Relaxed structures: P63/mmc V2AlC(0001) on Fm-3m ZrN(100)

15 cells of V2AlC(0001) on 10 of ZrN(100), with [25-70] along [01-2]; the film is strained by +0.6% and −3.2% in the plane and +0.8% along its normal. The learned potential PET-MAD placed the film on the substrate, for up to three pairs of terminations. DFT then relaxed up to 6 Å on each side of the interface, with the rest of the substrate held and the rest of the film rigid, and the same atoms of each slab alone.

The interface (30 Al, 30 C, 60 N, 60 V and 60 Zr atoms), relaxed in r2SCAN+rVV10:
240
Lattice="3.2387 9.716 0 -9.716 3.2387 0 0 0 38.4" pbc="T T F"
N -9.712 3.24 6.719
N -6.473 3.24 6.719
N -3.234 3.24 6.719
N 0.004 3.24 6.719
N -6.473 6.478 6.719
N -3.234 6.478 6.719
N 0.004 6.478 6.719
N -6.473 9.717 6.719
N -3.234 9.717 6.719
N 0.004 9.717 6.719
Zr -4.856 1.62 6.923
Zr -1.618 1.62 6.923
Zr -8.095 4.858 6.923
Zr -4.856 4.858 6.923
Zr -1.618 4.858 6.923
Zr -8.095 8.097 6.923
Zr -4.857 8.097 6.923
Zr -1.618 8.097 6.923
Zr 1.621 8.097 6.923
Zr -4.856 11.336 6.923
N -4.856 1.619 9.074
N -1.617 1.619 9.074
Zr -6.478 3.237 9.107
Zr -3.239 3.237 9.107
Zr -0.001 3.238 9.107
N -8.095 4.857 9.074
N -4.856 4.857 9.074
N -1.617 4.857 9.074
Zr -6.478 6.476 9.107
Zr -3.239 6.476 9.107
Zr -0.001 6.476 9.107
N -8.095 8.096 9.074
N -4.856 8.096 9.074
N -1.617 8.096 9.074
N 1.621 8.096 9.074
Zr -6.478 9.715 9.107
Zr -3.239 9.715 9.107
Zr 0 9.715 9.107
Zr 3.238 9.715 9.107
N -4.856 11.335 9.074
N 0 0 11.384
Zr -4.858 1.619 11.384
Zr -1.619 1.619 11.384
N -6.477 3.239 11.384
N -3.239 3.239 11.384
N 0 3.239 11.384
Zr -8.097 4.858 11.384
Zr -4.858 4.858 11.384
Zr -1.619 4.858 11.384
Zr 1.619 4.858 11.384
N -6.477 6.477 11.384
N -3.239 6.477 11.384
N 0 6.477 11.384
Zr -4.858 8.097 11.384
Zr -1.619 8.097 11.384
Zr 1.619 8.097 11.384
N -6.477 9.716 11.384
N -3.239 9.716 11.384
N 0 9.716 11.384
Zr -4.858 11.335 11.384
Zr 0 0 13.674
N -4.858 1.619 13.674
N -1.619 1.619 13.674
Zr -6.477 3.239 13.674
Zr -3.239 3.239 13.674
Zr 0 3.239 13.674
N -8.097 4.858 13.674
N -4.858 4.858 13.674
N -1.619 4.858 13.674
N 1.619 4.858 13.674
Zr -6.477 6.477 13.674
Zr -3.239 6.477 13.674
Zr 0 6.477 13.674
N -4.858 8.097 13.674
N -1.619 8.097 13.674
N 1.619 8.097 13.674
Zr -6.477 9.716 13.674
Zr -3.239 9.716 13.674
Zr 0 9.716 13.674
N -4.858 11.335 13.674
N -6.476 3.237 15.941
N -3.241 3.248 15.943
N 0.01 3.25 15.945
N -0.011 9.7 15.936
N -6.475 12.94 15.938
Zr -1.621 1.618 15.964
Zr -8.099 4.857 15.95
Zr -4.826 4.866 15.953
Zr -1.604 4.866 15.973
Zr 1.618 4.87 15.965
N -6.469 6.473 15.962
N -3.217 6.481 16.017
Zr -4.861 8.1 15.955
Zr -1.62 8.082 15.965
Zr 1.608 8.082 15.974
N -6.499 9.712 16.019
N -3.248 9.723 15.958
Zr -4.89 11.321 15.952
Zr -1.619 11.33 15.952
N -0.001 6.476 16.053
Zr -0.016 0.029 18.193
Zr -6.492 3.229 18.178
Zr -3.236 3.206 18.181
Zr 0.039 3.192 18.195
N -7.986 4.83 18.215
N -4.762 4.799 18.212
N -1.589 4.765 18.234
N 1.585 4.775 18.216
Zr -6.472 6.428 18.232
N -1.59 8.182 18.222
N 1.584 8.18 18.235
Zr -0.023 9.749 18.192
Zr -3.228 9.75 18.223
N -4.956 11.392 18.211
N -1.722 11.363 18.222
Zr -3.274 6.479 18.349
N -4.857 8.104 18.342
Zr -6.436 9.708 18.349
Zr 0.001 6.467 18.418
N -1.623 1.623 18.532
V -1.56 4.301 20.496
V -4.443 4.46 20.467
V -7.277 4.627 20.509
V 1.512 8.665 20.509
V -2.506 11.609 20.52
V -5.336 11.776 20.487
V -0.339 1.545 20.593
V -2.956 1.709 20.589
V 1.283 4.063 20.615
V -1.33 8.922 20.61
V -5.605 7.041 20.737
V -4.165 9.195 20.723
V -2.793 6.718 20.919
V -6.972 9.509 20.922
V -0.015 6.489 20.987
C -3.01 3.43 21.633
C -5.827 3.625 21.615
C -1.683 0.755 21.72
C -0.201 3.22 21.685
C -8.628 3.818 21.651
C -7.111 6.23 21.736
C -1.213 10.696 21.673
C -4.015 10.934 21.699
C -4.311 5.98 21.836
C -6.827 11.196 21.808
C 0.055 8.18 21.878
C -2.765 8.384 21.898
C 1.319 5.527 21.991
C -1.489 5.735 21.957
C -5.587 8.595 21.952
V -4.448 2.69 22.803
V -7.238 2.904 22.812
V -8.566 5.468 22.848
V -1.651 2.48 22.851
V -2.979 4.975 22.935
V -5.777 5.222 22.874
V 2.921 9.601 22.861
V 0.11 9.83 22.889
V -2.667 10.052 22.897
V -0.148 4.757 22.99
V 1.429 7.256 23.028
V -1.417 7.447 23.042
V -4.239 7.633 23.017
V -7.04 7.803 23.01
V -5.45 10.286 22.958
Al -0.291 1.509 25.096
Al -3.098 1.725 25.096
Al 1.22 3.884 25.096
Al -1.586 4.1 25.096
Al -4.393 4.316 25.096
Al -7.2 4.532 25.096
Al -0.075 6.475 25.096
Al -2.882 6.691 25.096
Al -5.689 6.907 25.096
Al 1.436 8.85 25.096
Al -1.37 9.066 25.096
Al -4.177 9.282 25.096
Al -6.984 9.498 25.096
Al -2.666 11.657 25.096
Al -5.473 11.872 25.096
V -1.642 2.455 27.256
V -4.449 2.671 27.256
V -7.256 2.887 27.256
V -0.131 4.83 27.256
V -2.938 5.046 27.256
V -5.745 5.262 27.256
V -8.551 5.478 27.256
V 1.381 7.205 27.256
V -1.426 7.421 27.256
V -4.233 7.637 27.256
V -7.04 7.853 27.256
V 2.892 9.58 27.256
V 0.085 9.796 27.256
V -2.722 10.012 27.256
V -5.529 10.228 27.256
C -1.71 0.803 28.404
C -0.198 3.178 28.404
C -3.005 3.394 28.404
C -5.812 3.609 28.404
C -8.619 3.825 28.404
C 1.313 5.553 28.404
C -1.494 5.769 28.404
C -4.301 5.984 28.404
C -7.107 6.2 28.404
C 0.018 8.143 28.404
C -2.789 8.359 28.404
C -5.596 8.575 28.404
C -1.278 10.735 28.404
C -4.085 10.95 28.404
C -6.891 11.166 28.404
V -0.264 1.524 29.539
V -3.071 1.74 29.539
V 1.248 3.899 29.539
V -1.559 4.114 29.539
V -4.366 4.33 29.539
V -7.173 4.546 29.539
V -0.048 6.49 29.539
V -2.855 6.705 29.539
V -5.661 6.921 29.539
V 1.464 8.865 29.539
V -1.343 9.081 29.539
V -4.15 9.296 29.539
V -6.957 9.512 29.539
V -2.639 11.671 29.539
V -5.446 11.887 29.539
Al -1.62 2.468 31.748
Al -4.426 2.684 31.748
Al -7.233 2.9 31.748
Al -0.108 4.843 31.748
Al -2.915 5.059 31.748
Al -5.722 5.275 31.748
Al -8.529 5.491 31.748
Al 1.403 7.218 31.748
Al -1.404 7.434 31.748
Al -4.21 7.65 31.748
Al -7.017 7.866 31.748
Al 2.914 9.593 31.748
Al 0.108 9.809 31.748
Al -2.699 10.025 31.748
Al -5.506 10.241 31.748

The strained slab of P63/mmc V2AlC(0001) alone (30 Al, 30 C and 60 V atoms), relaxed in r2SCAN+rVV10:
120
Lattice="3.2387 9.716 0 -9.716 3.2387 0 0 0 25.6" pbc="T T F"
V -0.238 1.531 7.278
V -3.045 1.747 7.278
V -5.852 1.963 7.278
V 1.273 3.906 7.278
V -1.533 4.122 7.278
V -4.34 4.338 7.278
V -7.147 4.553 7.278
V -0.022 6.497 7.278
V -2.829 6.713 7.278
V -5.636 6.929 7.278
V 1.489 8.872 7.277
V -1.317 9.088 7.278
V -4.124 9.303 7.278
V -6.931 9.519 7.278
V -5.42 11.895 7.278
C -1.694 0.803 8.345
C -0.183 3.178 8.345
C -2.99 3.394 8.345
C -5.796 3.61 8.345
C -8.603 3.825 8.345
C 1.329 5.553 8.345
C -1.478 5.769 8.344
C -4.285 5.985 8.345
C -7.092 6.2 8.344
C 0.033 8.144 8.345
C -2.774 8.36 8.345
C -5.58 8.575 8.345
C -1.262 10.735 8.344
C -4.069 10.95 8.345
C -6.876 11.166 8.344
V -1.635 2.451 9.505
V -4.442 2.667 9.505
V -7.249 2.883 9.505
V -0.124 4.827 9.505
V -2.931 5.042 9.505
V -5.737 5.258 9.505
V -8.544 5.474 9.505
V 1.388 7.202 9.505
V -1.419 7.417 9.506
V -4.226 7.633 9.506
V -7.033 7.849 9.505
V 2.899 9.576 9.505
V 0.092 9.792 9.505
V -2.715 10.008 9.505
V -5.521 10.224 9.505
Al -0.289 1.504 11.678
Al -3.096 1.72 11.678
Al 1.222 3.879 11.678
Al -1.585 4.095 11.678
Al -4.392 4.311 11.678
Al -7.198 4.527 11.678
Al -0.073 6.47 11.678
Al -2.88 6.686 11.678
Al -5.687 6.902 11.678
Al 1.438 8.845 11.678
Al -1.369 9.061 11.678
Al -4.176 9.277 11.678
Al -6.983 9.493 11.678
Al -2.664 11.652 11.678
Al -5.471 11.868 11.678
V -1.641 2.45 13.838
V -4.447 2.666 13.838
V -7.254 2.882 13.838
V -0.129 4.825 13.838
V -2.936 5.041 13.838
V -5.743 5.257 13.838
V -8.55 5.473 13.838
V 1.382 7.2 13.838
V -1.425 7.416 13.838
V -4.232 7.632 13.838
V -7.038 7.848 13.838
V 2.893 9.575 13.838
V 0.087 9.791 13.838
V -2.72 10.007 13.838
V -5.527 10.223 13.838
C -1.708 0.798 14.986
C -0.197 3.173 14.986
C -3.003 3.389 14.986
C -5.81 3.605 14.986
C -8.617 3.821 14.986
C 1.315 5.548 14.986
C -1.492 5.764 14.986
C -4.299 5.98 14.986
C -7.106 6.196 14.986
C 0.019 8.139 14.986
C -2.787 8.355 14.986
C -5.594 8.571 14.986
C -1.276 10.73 14.986
C -4.083 10.946 14.986
C -6.89 11.162 14.986
V -0.262 1.519 16.121
V -3.069 1.735 16.121
V 1.249 3.894 16.121
V -1.557 4.11 16.121
V -4.364 4.326 16.121
V -7.171 4.542 16.121
V -0.046 6.485 16.121
V -2.853 6.701 16.121
V -5.66 6.917 16.121
V 1.465 8.86 16.121
V -1.342 9.076 16.121
V -4.148 9.292 16.121
V -6.955 9.508 16.121
V -2.637 11.667 16.121
V -5.444 11.883 16.121
Al -1.618 2.464 18.33
Al -4.425 2.679 18.33
Al -7.232 2.895 18.33
Al -0.107 4.839 18.33
Al -2.913 5.054 18.33
Al -5.72 5.27 18.33
Al -8.527 5.486 18.33
Al 1.405 7.214 18.33
Al -1.402 7.429 18.33
Al -4.209 7.645 18.33
Al -7.016 7.861 18.33
Al 2.916 9.589 18.33
Al 0.109 9.805 18.33
Al -2.697 10.02 18.33
Al -5.504 10.236 18.33

The interface (30 Al, 30 C, 60 N, 60 V and 60 Zr atoms), relaxed in r2SCAN+rVV10:
240
Lattice="3.2387 9.716 0 -9.716 3.2387 0 0 0 40.32" pbc="T T F"
N -9.712 3.24 7.408
N -6.473 3.24 7.408
N -3.234 3.24 7.408
N 0.004 3.24 7.408
N -6.473 6.478 7.408
N -3.234 6.478 7.408
N 0.004 6.478 7.408
N -6.473 9.717 7.408
N -3.234 9.717 7.408
N 0.004 9.717 7.408
Zr -4.856 1.62 7.612
Zr -1.618 1.62 7.612
Zr -8.095 4.858 7.612
Zr -4.856 4.858 7.612
Zr -1.618 4.858 7.612
Zr -8.095 8.097 7.612
Zr -4.857 8.097 7.612
Zr -1.618 8.097 7.612
Zr 1.621 8.097 7.612
Zr -4.856 11.336 7.612
N -4.856 1.619 9.763
N -1.617 1.619 9.763
Zr -6.478 3.237 9.796
Zr -3.239 3.237 9.796
Zr -0.001 3.238 9.796
N -8.095 4.857 9.763
N -4.856 4.857 9.763
N -1.617 4.857 9.763
Zr -6.478 6.476 9.796
Zr -3.239 6.476 9.796
Zr -0.001 6.476 9.796
N -8.095 8.096 9.763
N -4.856 8.096 9.763
N -1.617 8.096 9.763
N 1.621 8.096 9.763
Zr -6.478 9.715 9.796
Zr -3.239 9.715 9.796
Zr 0 9.715 9.796
Zr 3.238 9.715 9.796
N -4.856 11.335 9.763
N 0 0 12.073
Zr -4.858 1.619 12.073
Zr -1.619 1.619 12.073
N -6.477 3.239 12.073
N -3.239 3.239 12.073
N 0 3.239 12.073
Zr -8.097 4.858 12.073
Zr -4.858 4.858 12.073
Zr -1.619 4.858 12.073
Zr 1.619 4.858 12.073
N -6.477 6.477 12.073
N -3.239 6.477 12.073
N 0 6.477 12.073
Zr -4.858 8.097 12.073
Zr -1.619 8.097 12.073
Zr 1.619 8.097 12.073
N -6.477 9.716 12.073
N -3.239 9.716 12.073
N 0 9.716 12.073
Zr -4.858 11.335 12.073
Zr 0 0 14.363
N -4.858 1.619 14.363
N -1.619 1.619 14.363
Zr -6.477 3.239 14.363
Zr -3.239 3.239 14.363
Zr 0 3.239 14.363
N -8.097 4.858 14.363
N -4.858 4.858 14.363
N -1.619 4.858 14.363
N 1.619 4.858 14.363
Zr -6.477 6.477 14.363
Zr -3.239 6.477 14.363
Zr 0 6.477 14.363
N -4.858 8.097 14.363
N -1.619 8.097 14.363
N 1.619 8.097 14.363
Zr -6.477 9.716 14.363
Zr -3.239 9.716 14.363
Zr 0 9.716 14.363
N -4.858 11.335 14.363
Zr -4.846 1.619 16.668
Zr -1.62 1.609 16.662
N -9.709 3.237 16.729
N -6.474 3.235 16.739
N -3.239 3.233 16.732
N -0.002 3.232 16.717
Zr -8.105 4.84 16.664
Zr -4.869 4.836 16.67
Zr -1.631 4.84 16.659
Zr 1.616 4.845 16.651
N -6.478 6.47 16.711
N -3.241 6.474 16.706
N 0 6.478 16.699
Zr -4.855 8.1 16.659
Zr -1.613 8.116 16.659
Zr 1.628 8.119 16.659
N -6.476 9.719 16.709
N -3.239 9.721 16.724
N 0.004 9.719 16.726
Zr -4.843 11.35 16.667
N -1.6 1.638 18.835
N -8.106 4.867 18.832
N 1.617 8.049 18.846
N -1.618 8.061 18.837
N -4.834 1.624 18.867
N -4.874 4.875 18.85
N -1.628 4.883 18.862
N 1.617 4.877 18.854
Zr -0.018 6.48 18.941
N -4.857 8.096 18.85
N -4.855 11.308 18.876
Zr -6.519 6.456 19.049
Zr -3.294 6.479 18.986
Zr -6.446 9.724 18.964
Zr -0.015 0.01 19.114
Zr -6.489 3.23 19.098
Zr -3.22 3.205 19.075
Zr 0.005 3.206 19.06
Zr -3.17 9.731 19.055
Zr 0.039 9.729 19.131
Al -0.071 1.467 21.836
Al -2.919 1.663 21.843
Al -1.381 3.965 21.805
Al -4.181 4.208 21.839
Al -6.966 4.483 21.84
Al -8.27 6.993 21.807
Al 1.626 8.872 21.815
Al 0.092 6.491 21.902
Al -2.718 6.655 21.903
Al -5.472 6.811 21.866
Al -1.19 9.047 21.859
Al -3.972 9.249 21.919
Al -6.781 9.511 21.914
Al -2.523 11.611 21.874
Al -5.298 11.888 21.852
V -1.441 2.378 24.016
V -4.25 2.6 24.04
V 0.075 4.773 24.004
V -2.726 4.984 24.014
V -5.529 5.198 24.021
V -8.338 5.407 24.015
V 1.583 7.175 24.024
V -1.236 7.388 24.031
V -4.04 7.595 24.04
V -6.841 7.803 24.016
V -5.315 10.194 24.046
V -7.054 2.836 24.064
V 3.095 9.533 24.063
V 0.289 9.745 24.065
V -2.515 9.966 24.07
C 0.017 3.123 25.146
C 1.521 5.508 25.148
C -1.279 5.719 25.15
C -1.496 0.754 25.187
C -2.788 3.337 25.158
C -5.594 3.559 25.177
C -8.405 3.779 25.185
C -4.083 5.932 25.159
C -6.891 6.149 25.153
C 0.225 8.092 25.177
C -2.586 8.311 25.184
C -5.393 8.533 25.167
C -1.061 10.685 25.194
C -3.869 10.905 25.195
C -6.68 11.119 25.179
V -0.042 1.488 26.318
V -2.846 1.701 26.324
V -5.654 1.915 26.332
V -1.335 4.071 26.302
V -4.141 4.288 26.312
V -6.95 4.51 26.318
V 0.17 6.439 26.305
V -2.634 6.654 26.311
V -5.443 6.875 26.31
V -8.248 7.095 26.301
V 1.681 8.816 26.326
V -1.127 9.03 26.328
V -3.94 9.25 26.326
V -6.747 9.465 26.311
V -5.227 11.844 26.331
Al -1.386 2.428 28.474
Al -4.193 2.644 28.474
Al -7 2.86 28.474
Al 0.125 4.803 28.474
Al -2.682 5.019 28.474
Al -5.489 5.235 28.474
Al -8.295 5.451 28.474
Al 1.637 7.178 28.474
Al -1.17 7.394 28.474
Al -3.977 7.61 28.474
Al -6.784 7.826 28.474
Al 3.148 9.553 28.474
Al 0.341 9.769 28.474
Al -2.466 9.985 28.474
Al -5.273 10.201 28.474
V -0.035 1.482 30.639
V -2.842 1.698 30.639
V -5.649 1.914 30.639
V -1.33 4.073 30.639
V -4.137 4.289 30.639
V -6.944 4.505 30.639
V 0.181 6.448 30.639
V -2.626 6.664 30.639
V -5.433 6.88 30.639
V -8.239 7.096 30.639
V 1.692 8.823 30.639
V -1.114 9.039 30.639
V -3.921 9.255 30.639
V -6.728 9.471 30.639
V -5.217 11.846 30.639
C -1.48 0.761 31.793
C 0.031 3.136 31.793
C -2.776 3.352 31.793
C -5.583 3.568 31.793
C -8.39 3.784 31.793
C 1.542 5.511 31.793
C -1.265 5.727 31.793
C -4.071 5.943 31.793
C -6.878 6.159 31.793
C 0.247 8.102 31.793
C -2.56 8.318 31.793
C -5.367 8.534 31.793
C -1.049 10.693 31.793
C -3.856 10.909 31.793
C -6.662 11.125 31.793
V -1.416 2.412 32.879
V -4.223 2.628 32.879
V -7.03 2.844 32.879
V 0.095 4.787 32.879
V -2.712 5.003 32.879
V -5.519 5.219 32.879
V -8.325 5.435 32.879
V 1.606 7.162 32.879
V -1.201 7.378 32.879
V -4.007 7.594 32.879
V -6.814 7.81 32.879
V 3.118 9.537 32.879
V 0.311 9.753 32.879
V -2.496 9.969 32.879
V -5.303 10.185 32.879

The strained slab of P63/mmc V2AlC(0001) alone (30 Al, 30 C and 60 V atoms), relaxed in r2SCAN+rVV10:
120
Lattice="3.2387 9.716 0 -9.716 3.2387 0 0 0 25.6" pbc="T T F"
Al -0.102 1.442 7.322
Al -2.909 1.658 7.322
Al -1.398 4.033 7.322
Al -4.204 4.249 7.322
Al -7.011 4.465 7.322
Al 0.114 6.408 7.322
Al -2.693 6.624 7.322
Al -5.5 6.84 7.322
Al -8.307 7.056 7.322
Al 1.625 8.783 7.322
Al -1.182 8.999 7.322
Al -3.989 9.215 7.322
Al -6.795 9.431 7.322
Al -2.477 11.59 7.322
Al -5.284 11.806 7.322
V -1.453 2.386 9.483
V -4.26 2.602 9.483
V -7.066 2.818 9.483
V 0.058 4.761 9.483
V -2.748 4.977 9.483
V -5.555 5.193 9.483
V -8.362 5.409 9.483
V 1.57 7.136 9.483
V -1.237 7.352 9.483
V -4.044 7.568 9.483
V -6.851 7.784 9.483
V 3.081 9.511 9.483
V 0.274 9.727 9.483
V -2.532 9.943 9.483
V -5.339 10.159 9.483
C -1.514 0.736 10.626
C -0.003 3.111 10.626
C -2.81 3.326 10.626
C -5.617 3.542 10.626
C -8.424 3.758 10.626
C 1.508 5.486 10.626
C -1.299 5.701 10.626
C -4.105 5.917 10.626
C -6.912 6.133 10.626
C 0.213 8.076 10.626
C -2.594 8.292 10.626
C -5.401 8.508 10.626
C -1.083 10.667 10.626
C -3.889 10.883 10.626
C -6.696 11.099 10.626
V -0.065 1.46 11.767
V -2.872 1.676 11.767
V -1.36 4.051 11.767
V -4.167 4.267 11.767
V -6.974 4.483 11.767
V 0.151 6.426 11.767
V -2.656 6.642 11.767
V -5.463 6.858 11.767
V -8.27 7.074 11.767
V 1.662 8.801 11.767
V -1.145 9.017 11.767
V -3.951 9.233 11.767
V -6.758 9.449 11.767
V -2.44 11.608 11.767
V -5.247 11.824 11.767
Al -1.405 2.41 13.923
Al -4.212 2.626 13.923
Al -7.019 2.842 13.923
Al 0.106 4.785 13.923
Al -2.701 5.001 13.923
Al -5.508 5.217 13.923
Al -8.314 5.433 13.923
Al 1.617 7.16 13.923
Al -1.189 7.376 13.923
Al -3.996 7.592 13.923
Al -6.803 7.808 13.923
Al 3.129 9.535 13.923
Al 0.322 9.751 13.923
Al -2.485 9.967 13.923
Al -5.292 10.182 13.923
V -0.054 1.464 16.088
V -2.861 1.68 16.088
V -5.668 1.896 16.088
V -1.35 4.055 16.088
V -4.156 4.271 16.088
V -6.963 4.487 16.088
V 0.162 6.43 16.088
V -2.645 6.646 16.088
V -5.452 6.862 16.088
V -8.259 7.077 16.088
V 1.673 8.805 16.088
V -1.134 9.021 16.088
V -3.94 9.237 16.088
V -6.747 9.453 16.088
V -5.236 11.828 16.088
C -1.5 0.742 17.242
C 0.012 3.117 17.242
C -2.795 3.333 17.242
C -5.602 3.549 17.242
C -8.409 3.765 17.242
C 1.523 5.492 17.242
C -1.284 5.708 17.242
C -4.09 5.924 17.242
C -6.897 6.14 17.242
C 0.228 8.083 17.242
C -2.579 8.299 17.242
C -5.386 8.515 17.242
C -1.068 10.674 17.242
C -3.875 10.89 17.242
C -6.681 11.106 17.242
V -1.436 2.394 18.328
V -4.242 2.61 18.328
V -7.049 2.825 18.328
V 0.076 4.769 18.328
V -2.731 4.984 18.328
V -5.538 5.2 18.328
V -8.345 5.416 18.328
V 1.587 7.144 18.328
V -1.22 7.359 18.328
V -4.026 7.575 18.328
V -6.833 7.791 18.328
V 3.099 9.519 18.328
V 0.292 9.735 18.328
V -2.515 9.95 18.328
V -5.322 10.166 18.328
